Relaxed surfaces of W14Os3Ir15 (P1)

Miller indices refer to the conventional cell with roughly a = 5.5 Å, b = 5.5 Å, c = 17.8 Å, alpha = 90.0°, beta = 90.0°, gamma = 119.8°. A slab's termination, or an adsorbate's site, needn't be the most stable one. Unless it was free, the lattice is the bulk crystal's, which may come from another functional.

A (001) slab (15 Ir, 3 Os and 14 W atoms), relaxed in RPBE with the first 16 atoms held:
32
Lattice="5.5774 0 0 2.7846 4.8651 0 0 0 30.4258" pbc="T T F"
Ir 1.395 1.563 6.154
Ir 4.185 1.557 6.155
W 2.79 4.042 6.228
W 5.577 4.039 6.22
W 5.579 0.842 8.338
W 2.791 0.852 8.299
Ir 4.19 3.292 8.367
Ir 6.968 3.293 8.376
Ir 1.404 1.576 10.64
Ir 4.178 1.58 10.635
W 2.785 4.02 10.579
W 5.591 4.062 10.667
Os 2.801 0.833 12.843
W 5.569 0.821 12.874
Ir 4.177 3.263 12.859
Os 6.988 3.289 12.86
W 5.598 4.061 15.042
Ir 1.412 1.615 15.066
Ir 4.179 1.617 15.077
Os 2.787 4.055 15.082
W 2.799 0.847 17.319
W 5.585 0.815 17.252
Ir 4.182 3.297 17.308
Ir 6.986 3.302 17.296
Ir 1.4 1.578 19.544
Ir 4.195 1.575 19.543
W 2.795 4.024 19.619
W 5.584 4.035 19.581
W 2.797 0.835 21.689
W 5.588 0.835 21.694
Ir 4.191 3.313 21.763
Ir 6.977 3.315 21.763

A (001) slab with N added as an adsorbate (45 Ir, 1 N, 9 Os and 42 W atoms), relaxed in RPBE with the first 48 atoms held:
97
Lattice="8.362 4.8651 0 -8.3702 4.8651 0 0 0 30.4258" pbc="T T F"
Ir -1.392 1.557 6.155
Ir 1.395 1.563 6.154
W -5.578 4.039 6.22
W -2.787 4.042 6.228
W -0.001 4.039 6.22
W 2.79 4.042 6.228
W 5.577 4.039 6.22
Ir -4.185 6.422 6.155
Ir -1.398 6.428 6.154
Ir 1.393 6.422 6.155
Ir 4.18 6.428 6.154
W -0.003 8.907 6.228
W 0.001 0.842 8.338
W -5.579 5.717 8.299
W -2.791 5.707 8.338
W -0.002 5.717 8.299
W 2.786 5.707 8.338
W 5.576 5.717 8.299
Ir -4.186 3.293 8.376
Ir -1.388 3.292 8.367
Ir 1.391 3.293 8.376
Ir 4.19 3.292 8.367
Ir -1.402 8.158 8.376
Ir 1.397 8.157 8.367
Ir -1.399 1.58 10.635
Ir 1.404 1.576 10.64
W -2.793 4.02 10.579
W 2.785 4.02 10.579
Ir -4.192 6.445 10.635
Ir -1.389 6.441 10.64
Ir 1.386 6.445 10.635
Ir 4.189 6.441 10.64
W -0.008 8.886 10.579
W -5.563 4.062 10.667
W 0.014 4.062 10.667
W 5.591 4.062 10.667
Os -5.569 5.699 12.843
Os 0.008 5.699 12.843
Os 5.585 5.699 12.843
W -0.008 0.821 12.874
Os -4.166 3.289 12.86
Ir -1.4 3.263 12.859
Os 1.411 3.289 12.86
Ir 4.177 3.263 12.859
W -2.801 5.686 12.874
W 2.776 5.686 12.874
Ir 1.385 8.128 12.859
Os -1.382 8.154 12.86
W -5.557 4.064 15.037
W 0.021 4.061 15.046
W 5.598 4.059 15.046
Ir -1.396 1.616 15.078
Ir 1.415 1.613 15.069
Os -2.791 4.058 15.08
Os 2.787 4.053 15.085
Ir -4.191 6.478 15.085
Ir -1.382 6.48 15.067
Ir 1.386 6.48 15.077
Ir 4.198 6.48 15.066
Os -0.006 8.921 15.08
W 0.01 0.815 17.254
Ir -4.169 3.299 17.294
Ir -1.395 3.296 17.303
Ir 1.408 3.299 17.292
Ir 4.184 3.293 17.315
W -5.572 5.713 17.345
W -2.782 5.679 17.27
W 0.003 5.712 17.318
W 2.79 5.677 17.252
W 5.585 5.708 17.317
Ir -1.382 8.165 17.291
Ir 1.389 8.161 17.301
Ir -1.383 1.578 19.539
Ir 1.404 6.443 19.536
Ir 4.183 6.444 19.517
Ir 1.395 1.581 19.555
W -5.568 4.028 19.555
W -2.792 4.019 19.602
W 0.008 4.036 19.58
W 2.794 4.018 19.623
W 5.587 4.032 19.578
Ir -4.175 6.439 19.554
Ir -1.391 6.447 19.555
W -0.001 8.888 19.621
W -0.028 0.836 21.712
Ir -4.176 3.242 21.736
W 0.04 5.707 21.704
W 2.786 5.691 21.686
W 5.592 5.697 21.682
Ir -1.395 3.316 21.754
Ir 1.365 3.347 21.76
Ir 4.193 3.382 21.806
W -5.632 5.667 21.764
W -2.719 5.665 21.779
Ir -1.365 8.21 21.762
Ir 1.405 8.182 21.755
N -4.186 6.434 22.823

A (001) slab with N added as an adsorbate (45 Ir, 1 N, 9 Os and 42 W atoms), relaxed in RPBE with the first 48 atoms held:
97
Lattice="8.362 4.8651 0 -8.3702 4.8651 0 0 0 30.4258" pbc="T T F"
W 0.009 0.835 6.22
Ir -4.178 3.318 6.156
Ir -1.387 3.317 6.156
Ir 1.399 3.318 6.156
Ir 4.191 3.317 6.156
W -5.574 5.701 6.228
W -2.783 5.7 6.22
W 0.004 5.701 6.228
W 2.794 5.7 6.22
W 5.581 5.701 6.228
Ir -1.394 8.183 6.156
Ir 1.398 8.182 6.156
W -5.571 4.035 8.345
W -2.783 4.023 8.306
W 0.006 4.035 8.345
W 2.794 4.023 8.306
W 5.583 4.035 8.345
W 0.002 8.889 8.306
Ir -1.381 1.585 8.372
Ir 1.398 1.586 8.37
Ir -4.174 6.45 8.372
Ir -1.395 6.451 8.37
Ir 1.403 6.45 8.372
Ir 4.182 6.451 8.37
W 0.007 0.818 10.649
Ir -4.171 3.302 10.645
Ir -1.394 3.297 10.636
Ir 1.407 3.302 10.645
Ir 4.183 3.297 10.636
W -5.571 5.723 10.57
W -2.785 5.683 10.649
W 0.006 5.723 10.57
W 2.792 5.683 10.649
W 5.583 5.723 10.57
Ir -1.386 8.167 10.645
Ir 1.391 8.162 10.636
Ir -1.399 1.609 12.849
Ir -4.192 6.474 12.849
Ir 1.386 6.474 12.849
Ir 1.412 1.61 12.859
W -5.557 4.063 12.896
Os -2.791 4.058 12.854
W 0.02 4.063 12.896
Os 2.786 4.058 12.854
W 5.598 4.063 12.896
Ir -1.38 6.475 12.859
Ir 4.197 6.475 12.859
Os -0.006 8.923 12.854
W -0.009 0.821 15.066
Os -4.167 3.284 15.067
Ir -1.399 3.258 15.067
Os 1.412 3.284 15.069
Ir 4.177 3.261 15.074
Os -5.57 5.703 15.095
W -2.802 5.688 15.066
Os 0.007 5.701 15.09
W 2.775 5.683 15.059
Os 5.585 5.698 15.091
Os -1.385 8.147 15.068
Ir 1.384 8.123 15.066
W -5.565 4.065 17.237
W 0.018 4.061 17.236
Ir -1.401 1.579 17.301
Ir 1.405 1.577 17.297
W -2.791 4.032 17.311
W 2.786 4.029 17.337
W 5.593 4.063 17.251
Ir -4.192 6.448 17.314
Ir -1.386 6.441 17.297
Ir 1.384 6.445 17.3
Ir 4.19 6.444 17.299
W -0.01 8.893 17.309
Ir -4.185 3.3 19.511
Ir -1.389 3.296 19.543
Ir 1.388 3.298 19.547
Ir -1.398 8.161 19.545
Ir 1.398 8.162 19.541
W 0.003 0.839 19.588
Ir 4.189 3.299 19.561
W -5.58 5.721 19.63
W -2.787 5.709 19.588
W -0.004 5.715 19.627
W 2.789 5.712 19.563
W 5.566 5.719 19.609
W -5.59 4.046 21.687
W -2.776 4.045 21.682
W -0.039 4.038 21.714
Ir 4.181 6.501 21.738
W 0.031 8.899 21.703
Ir 1.362 1.53 21.762
Ir -1.4 1.556 21.755
W 2.728 4.07 21.762
W 5.642 4.07 21.777
Ir -4.182 6.352 21.809
Ir -1.369 6.397 21.766
Ir 1.4 6.42 21.757
N 4.175 3.309 22.823

A (001) slab with N added as an adsorbate (45 Ir, 1 N, 9 Os and 42 W atoms), relaxed in RPBE with the first 48 atoms held:
97
Lattice="8.362 4.8651 0 -8.3702 4.8651 0 0 0 30.4258" pbc="T T F"
Ir -1.392 1.557 6.155
Ir 1.395 1.563 6.154
W -5.578 4.039 6.22
W -2.787 4.042 6.228
W -0.001 4.039 6.22
W 2.79 4.042 6.228
W 5.577 4.039 6.22
Ir -4.185 6.422 6.155
Ir -1.398 6.428 6.154
Ir 1.393 6.422 6.155
Ir 4.18 6.428 6.154
W -0.003 8.907 6.228
W 0.001 0.842 8.338
W -5.579 5.717 8.299
W -2.791 5.707 8.338
W -0.002 5.717 8.299
W 2.786 5.707 8.338
W 5.576 5.717 8.299
Ir -4.186 3.293 8.376
Ir -1.388 3.292 8.367
Ir 1.391 3.293 8.376
Ir 4.19 3.292 8.367
Ir -1.402 8.158 8.376
Ir 1.397 8.157 8.367
Ir -1.399 1.58 10.635
Ir 1.404 1.576 10.64
W -2.793 4.02 10.579
W 2.785 4.02 10.579
Ir -4.192 6.445 10.635
Ir -1.389 6.441 10.64
Ir 1.386 6.445 10.635
Ir 4.189 6.441 10.64
W -0.008 8.886 10.579
W -5.563 4.062 10.667
W 0.014 4.062 10.667
W 5.591 4.062 10.667
Os -5.569 5.699 12.843
Os 0.008 5.699 12.843
Os 5.585 5.699 12.843
W -0.008 0.821 12.874
Os -4.166 3.289 12.86
Ir -1.4 3.263 12.859
Os 1.411 3.289 12.86
Ir 4.177 3.263 12.859
W -2.801 5.686 12.874
W 2.776 5.686 12.874
Ir 1.385 8.128 12.859
Os -1.382 8.154 12.86
W -5.556 4.063 15.044
W 0.023 4.06 15.044
W 5.6 4.061 15.041
Ir -1.396 1.613 15.077
Ir 1.413 1.614 15.067
Os -2.793 4.056 15.081
Os 2.784 4.053 15.084
Ir -4.194 6.479 15.077
Ir -1.381 6.482 15.066
Ir 1.387 6.483 15.077
Ir 4.199 6.481 15.066
Os -0.007 8.923 15.084
W 2.792 5.68 17.248
W 0.011 0.814 17.264
Ir -4.171 3.301 17.297
Ir -1.395 3.299 17.301
Ir 1.41 3.286 17.302
Ir 4.184 3.297 17.301
W -5.574 5.71 17.339
W -2.787 5.683 17.256
W 0.009 5.711 17.315
W 5.588 5.713 17.328
Ir -1.379 8.167 17.297
Ir 1.389 8.16 17.31
Ir -1.394 1.572 19.522
Ir -4.157 6.443 19.522
Ir 1.405 6.446 19.521
Ir -1.384 6.452 19.538
Ir 4.178 6.452 19.54
Ir 1.402 1.575 19.601
W -5.562 4.033 19.59
W -2.774 4.024 19.609
W 0.003 4.034 19.569
W 2.799 4.026 19.609
W 5.578 4.033 19.57
W -0.005 8.891 19.635
Ir -4.144 3.312 21.75
Ir 1.396 3.366 21.749
W -2.748 5.703 21.701
W -0.011 5.71 21.684
W 2.816 5.705 21.692
W 5.552 5.703 21.695
W -0.026 0.905 21.786
Ir -1.384 3.315 21.767
Ir 4.185 3.315 21.763
W -5.522 5.749 21.772
Ir 1.392 8.067 21.799
Ir -1.426 8.175 21.751
N -6.969 4.955 22.856

A (001) slab with O added as an adsorbate (45 Ir, 1 O, 9 Os and 42 W atoms), relaxed in RPBE with the first 48 atoms held:
97
Lattice="8.362 4.8651 0 -8.3702 4.8651 0 0 0 30.4258" pbc="T T F"
Ir -1.392 1.557 6.155
Ir 1.395 1.563 6.154
W -5.578 4.039 6.22
W -2.787 4.042 6.228
W -0.001 4.039 6.22
W 2.79 4.042 6.228
W 5.577 4.039 6.22
Ir -4.185 6.422 6.155
Ir -1.398 6.428 6.154
Ir 1.393 6.422 6.155
Ir 4.18 6.428 6.154
W -0.003 8.907 6.228
W 0.001 0.842 8.338
W -5.579 5.717 8.299
W -2.791 5.707 8.338
W -0.002 5.717 8.299
W 2.786 5.707 8.338
W 5.576 5.717 8.299
Ir -4.186 3.293 8.376
Ir -1.388 3.292 8.367
Ir 1.391 3.293 8.376
Ir 4.19 3.292 8.367
Ir -1.402 8.158 8.376
Ir 1.397 8.157 8.367
Ir -1.399 1.58 10.635
Ir 1.404 1.576 10.64
W -2.793 4.02 10.579
W 2.785 4.02 10.579
Ir -4.192 6.445 10.635
Ir -1.389 6.441 10.64
Ir 1.386 6.445 10.635
Ir 4.189 6.441 10.64
W -0.008 8.886 10.579
W -5.563 4.062 10.667
W 0.014 4.062 10.667
W 5.591 4.062 10.667
Os -5.569 5.699 12.843
Os 0.008 5.699 12.843
Os 5.585 5.699 12.843
W -0.008 0.821 12.874
Os -4.166 3.289 12.86
Ir -1.4 3.263 12.859
Os 1.411 3.289 12.86
Ir 4.177 3.263 12.859
W -2.801 5.686 12.874
W 2.776 5.686 12.874
Ir 1.385 8.128 12.859
Os -1.382 8.154 12.86
W -5.556 4.063 15.038
W 0.02 4.061 15.045
W 5.598 4.06 15.044
Ir -1.396 1.616 15.078
Ir 1.415 1.613 15.068
Os -2.791 4.057 15.08
Os 2.786 4.054 15.084
Ir -4.19 6.479 15.083
Ir -1.382 6.48 15.067
Ir 1.386 6.48 15.077
Ir 4.198 6.48 15.067
Os -0.006 8.921 15.081
W 0.011 0.815 17.254
Ir -4.169 3.301 17.292
Ir -1.395 3.296 17.302
Ir 1.409 3.298 17.293
Ir 4.183 3.296 17.312
W -5.572 5.712 17.338
W -2.782 5.68 17.266
W 0.003 5.712 17.32
W 2.79 5.677 17.252
W 5.587 5.707 17.318
Ir -1.384 8.163 17.291
Ir 1.389 8.162 17.301
Ir -1.379 1.578 19.538
Ir 1.4 6.444 19.536
Ir 4.184 6.438 19.52
Ir 1.4 1.576 19.558
W -5.573 4.027 19.567
W -2.786 4.016 19.612
W 0.007 4.036 19.572
W 2.799 4.013 19.623
W 5.582 4.028 19.583
Ir -4.176 6.441 19.551
Ir -1.395 6.445 19.559
W -0.001 8.888 19.612
W -0.006 0.832 21.705
Ir -4.178 3.231 21.73
W -5.621 5.663 21.744
W 0.02 5.702 21.698
W 2.787 5.691 21.685
W 5.591 5.697 21.681
Ir -1.39 3.323 21.757
Ir 1.369 3.342 21.757
Ir 4.194 3.418 21.811
W -2.727 5.657 21.752
Ir -1.366 8.206 21.76
Ir 1.404 8.19 21.756
O -4.185 6.354 22.943

A (001) slab with O added as an adsorbate (45 Ir, 1 O, 9 Os and 42 W atoms), relaxed in RPBE with the first 48 atoms held:
97
Lattice="8.362 4.8651 0 -8.3702 4.8651 0 0 0 30.4258" pbc="T T F"
W 0.009 0.835 6.22
Ir -4.178 3.318 6.156
Ir -1.387 3.317 6.156
Ir 1.399 3.318 6.156
Ir 4.191 3.317 6.156
W -5.574 5.701 6.228
W -2.783 5.7 6.22
W 0.004 5.701 6.228
W 2.794 5.7 6.22
W 5.581 5.701 6.228
Ir -1.394 8.183 6.156
Ir 1.398 8.182 6.156
W -5.571 4.035 8.345
W -2.783 4.023 8.306
W 0.006 4.035 8.345
W 2.794 4.023 8.306
W 5.583 4.035 8.345
W 0.002 8.889 8.306
Ir -1.381 1.585 8.372
Ir 1.398 1.586 8.37
Ir -4.174 6.45 8.372
Ir -1.395 6.451 8.37
Ir 1.403 6.45 8.372
Ir 4.182 6.451 8.37
W 0.007 0.818 10.649
Ir -4.171 3.302 10.645
Ir -1.394 3.297 10.636
Ir 1.407 3.302 10.645
Ir 4.183 3.297 10.636
W -5.571 5.723 10.57
W -2.785 5.683 10.649
W 0.006 5.723 10.57
W 2.792 5.683 10.649
W 5.583 5.723 10.57
Ir -1.386 8.167 10.645
Ir 1.391 8.162 10.636
Ir -1.399 1.609 12.849
Ir -4.192 6.474 12.849
Ir 1.386 6.474 12.849
Ir 1.412 1.61 12.859
W -5.557 4.063 12.896
Os -2.791 4.058 12.854
W 0.02 4.063 12.896
Os 2.786 4.058 12.854
W 5.598 4.063 12.896
Ir -1.38 6.475 12.859
Ir 4.197 6.475 12.859
Os -0.006 8.923 12.854
W -0.009 0.823 15.066
Os -4.167 3.286 15.068
Ir -1.399 3.259 15.067
Os 1.412 3.287 15.069
Ir 4.177 3.262 15.073
Os -5.57 5.704 15.095
W -2.802 5.689 15.065
Os 0.007 5.702 15.091
W 2.776 5.686 15.06
Os 5.584 5.7 15.091
Os -1.384 8.15 15.068
Ir 1.384 8.125 15.066
W -5.566 4.068 17.237
W 0.018 4.065 17.237
W 5.594 4.066 17.248
Ir -1.4 1.582 17.301
Ir 1.406 1.583 17.299
W -2.788 4.037 17.311
W 2.785 4.034 17.33
Ir -4.192 6.447 17.311
Ir -1.387 6.446 17.297
Ir 1.384 6.447 17.3
Ir 4.19 6.445 17.297
W -0.01 8.898 17.31
Ir -4.184 3.312 19.515
Ir -1.385 3.302 19.542
Ir 1.394 8.167 19.54
W 0.003 0.845 19.581
Ir 1.393 3.309 19.552
Ir 4.189 3.303 19.556
W -5.576 5.732 19.631
W -2.791 5.719 19.592
W -0.005 5.721 19.619
W 2.786 5.718 19.575
W 5.572 5.727 19.619
Ir -1.401 8.17 19.551
W -0.019 4.049 21.706
W -5.589 4.053 21.686
W -2.776 4.052 21.681
W 2.739 4.084 21.741
W 5.634 4.088 21.749
Ir 4.18 6.521 21.733
W 0.014 8.911 21.697
Ir 1.366 1.546 21.76
Ir -1.394 1.555 21.759
Ir -4.181 6.322 21.815
Ir -1.37 6.412 21.764
Ir 1.399 6.418 21.757
O 4.176 3.392 22.939

A (001) slab with O added as an adsorbate (45 Ir, 1 O, 9 Os and 42 W atoms), relaxed in RPBE with the first 48 atoms held:
97
Lattice="8.362 4.8651 0 -8.3702 4.8651 0 0 0 30.4258" pbc="T T F"
Ir -1.392 1.557 6.155
Ir 1.395 1.563 6.154
W -5.578 4.039 6.22
W -2.787 4.042 6.228
W -0.001 4.039 6.22
W 2.79 4.042 6.228
W 5.577 4.039 6.22
Ir -4.185 6.422 6.155
Ir -1.398 6.428 6.154
Ir 1.393 6.422 6.155
Ir 4.18 6.428 6.154
W -0.003 8.907 6.228
W 0.001 0.842 8.338
W -5.579 5.717 8.299
W -2.791 5.707 8.338
W -0.002 5.717 8.299
W 2.786 5.707 8.338
W 5.576 5.717 8.299
Ir -4.186 3.293 8.376
Ir -1.388 3.292 8.367
Ir 1.391 3.293 8.376
Ir 4.19 3.292 8.367
Ir -1.402 8.158 8.376
Ir 1.397 8.157 8.367
Ir -1.399 1.58 10.635
Ir 1.404 1.576 10.64
W -2.793 4.02 10.579
W 2.785 4.02 10.579
Ir -4.192 6.445 10.635
Ir -1.389 6.441 10.64
Ir 1.386 6.445 10.635
Ir 4.189 6.441 10.64
W -0.008 8.886 10.579
W -5.563 4.062 10.667
W 0.014 4.062 10.667
W 5.591 4.062 10.667
Os -5.569 5.699 12.843
Os 0.008 5.699 12.843
Os 5.585 5.699 12.843
W -0.008 0.821 12.874
Os -4.166 3.289 12.86
Ir -1.4 3.263 12.859
Os 1.411 3.289 12.86
Ir 4.177 3.263 12.859
W -2.801 5.686 12.874
W 2.776 5.686 12.874
Ir 1.385 8.128 12.859
Os -1.382 8.154 12.86
W -5.555 4.06 15.04
W 0.021 4.063 15.049
W 5.596 4.061 15.04
Ir -1.399 1.617 15.076
Ir 1.413 1.615 15.065
Os -2.792 4.057 15.081
Os 2.788 4.057 15.082
Ir -4.193 6.482 15.079
Ir -1.38 6.481 15.069
Ir 1.387 6.483 15.08
Ir 4.2 6.48 15.068
Os -0.006 8.921 15.085
W 0.008 0.815 17.235
Ir -4.168 3.301 17.296
Ir -1.396 3.297 17.306
Ir 1.41 3.301 17.295
Ir 4.181 3.297 17.307
W -5.587 5.718 17.341
W -2.787 5.682 17.257
W 0.006 5.709 17.322
W 2.795 5.683 17.256
W 5.6 5.718 17.341
Ir -1.377 8.165 17.307
Ir 1.383 8.16 17.319
Ir -1.371 1.557 19.542
Ir 1.388 1.56 19.543
Ir -4.173 6.445 19.543
Ir -1.391 6.447 19.548
Ir 1.401 6.444 19.547
Ir 4.182 6.447 19.544
W -5.561 4.031 19.564
W -2.777 4.031 19.617
W 0.007 4.021 19.571
W 2.79 4.031 19.618
W 5.576 4.031 19.563
W 0.003 8.935 19.616
W -5.587 5.696 21.663
W -2.792 5.702 21.703
W 0.005 5.692 21.683
W 2.805 5.702 21.704
W 5.597 5.696 21.663
Ir -1.381 8.172 21.739
Ir 1.385 8.169 21.739
Ir -4.182 3.313 21.751
Ir -1.388 3.338 21.762
Ir 1.4 3.34 21.763
Ir 4.195 3.31 21.751
W 0.01 0.897 22.242
O 0.01 0.936 23.964
